Relaxed surfaces of OsSSe (Pca21)

Miller indices refer to the conventional cell with roughly a = 5.8 Å, b = 5.8 Å, c = 5.8 Å. A slab's termination, or an adsorbate's site, needn't be the most stable one. Unless it was free, the lattice is the bulk crystal's, which may come from another functional.

A (010) slab (8 Os, 8 S and 8 Se atoms), relaxed in r2SCAN:
24
Lattice="5.8082 0 0 0 5.8095 0 0 0 24.4469" pbc="T T F"
Se 3.611 0.689 7.165
Se 0.707 2.216 7.165
Os 2.86 2.907 8.035
Os 5.764 5.807 8.035
S 5.096 3.602 8.551
S 2.192 5.113 8.551
S 5.13 0.701 10.043
S 2.226 2.204 10.043
Os 2.948 0.054 10.692
Os 0.044 2.85 10.692
Se 3.623 3.602 11.458
Se 0.719 5.112 11.458
Se 3.623 0.698 12.989
Se 0.719 2.207 12.989
Os 2.948 2.959 13.755
Os 0.044 5.755 13.755
S 5.13 3.606 14.403
S 2.226 5.108 14.403
S 5.096 0.697 15.896
S 2.192 2.208 15.896
Os 2.86 0.003 16.412
Os 5.764 2.902 16.412
Se 3.611 3.594 17.282
Se 0.707 5.121 17.282

A (100) slab (8 Os, 8 S and 8 Se atoms), relaxed in r2SCAN:
24
Lattice="5.8082 0 0 0 5.8128 0 0 0 24.4806" pbc="T T F"
Se 0.703 5.056 7.158
S 2.172 2.19 7.276
Os 0.078 1.451 7.959
Os 2.867 4.225 8.042
Se 3.606 0.742 8.518
S 5.11 3.623 8.546
Se 0.703 0.789 10.104
S 2.208 3.672 10.091
Os 0.02 4.32 10.731
Os 2.925 1.549 10.828
S 5.118 2.194 11.491
Se 3.602 5.065 11.494
S 2.214 2.194 12.99
Se 0.698 5.065 12.986
Os 0.021 1.549 13.653
Os 2.924 4.32 13.75
Se 3.607 0.789 14.376
S 5.112 3.672 14.389
S 2.206 3.623 15.934
Se 0.702 0.742 15.962
Os 5.772 4.225 16.439
Os 2.982 1.451 16.522
S 5.076 2.19 17.205
Se 3.607 5.056 17.322

A (001) slab (8 Os, 8 S and 8 Se atoms), relaxed in r2SCAN with the first 12 atoms held:
24
Lattice="5.8095 0 0 0 5.8128 0 0 0 24.4725" pbc="T T F"
S 5.122 2.163 10.094
S 2.217 3.65 10.094
Os 2.953 1.517 10.799
Os 0.048 4.296 10.799
Se 0.693 0.779 11.474
Se 3.598 5.033 11.474
S 3.592 2.163 12.998
S 0.687 3.65 12.998
Os 5.761 1.517 13.703
Os 2.856 4.296 13.703
Se 2.212 0.779 14.378
Se 5.116 5.033 14.378
S 3.592 2.203 7.274
S 0.687 3.61 7.274
Os 5.664 1.579 8.014
Os 2.759 4.234 8.014
Se 2.149 0.767 8.519
Se 5.054 5.046 8.519
S 5.09 2.167 15.93
S 2.185 3.645 15.93
Os 2.885 1.474 16.496
Os 5.79 4.338 16.496
Se 0.71 0.768 17.317
Se 3.615 5.045 17.317

A (111) slab (16 Os, 16 S and 16 Se atoms), relaxed in r2SCAN with the first 18 atoms held:
48
Lattice="8.215 0 0 4.1066 7.1176 0 0 0 27.0249" pbc="T T F"
Se 4.104 1.195 11.345
Os 2.028 2.444 11.834
Os 6.204 2.404 11.778
Os 4.15 5.859 11.852
Os 8.189 5.898 11.908
S 8.211 3.569 12.307
Se 7.138 0.541 13.121
S 3.131 4.13 13.101
S 6.157 5.968 13.126
Se 2.05 1.107 13.922
Se 5.083 3 13.899
S 9.292 6.529 13.92
Se 8.211 3.565 14.7
Os 10.311 4.775 15.133
Os 4.15 1.111 15.207
Os 6.135 4.814 15.189
Os 8.189 1.151 15.263
S 4.103 5.939 15.661
Se 6.106 2.654 7.29
Se 8.49 5.843 7.305
S 1.747 2.116 7.537
Se 4.093 5.946 7.877
Os 6.342 7.102 8.449
Os 6.116 0.233 8.501
Os 8.261 3.45 8.473
Os 3.956 3.474 8.617
S 4.112 1.208 9.032
S 7.302 1.763 9.755
S 10.232 3.677 9.814
Se 7.104 5.209 9.796
Se 1.018 0.594 10.524
S 5.123 4.128 10.519
Se 10.263 5.912 10.538
S 7.219 6.494 16.449
S 6.171 1.212 16.465
Se 3.035 2.925 16.453
S 1.09 1.733 17.256
Se 6.151 3.497 17.267
Se 9.2 5.368 17.274
Se 4.086 5.952 18.115
Os 6.258 7.096 18.364
Os 6.137 0.196 18.46
Os 3.995 3.491 18.533
Os 8.325 3.385 18.635
S 4.076 1.149 18.981
S 7.202 1.723 19.712
S 2.086 3.586 19.701
Se 6.806 5.118 19.767
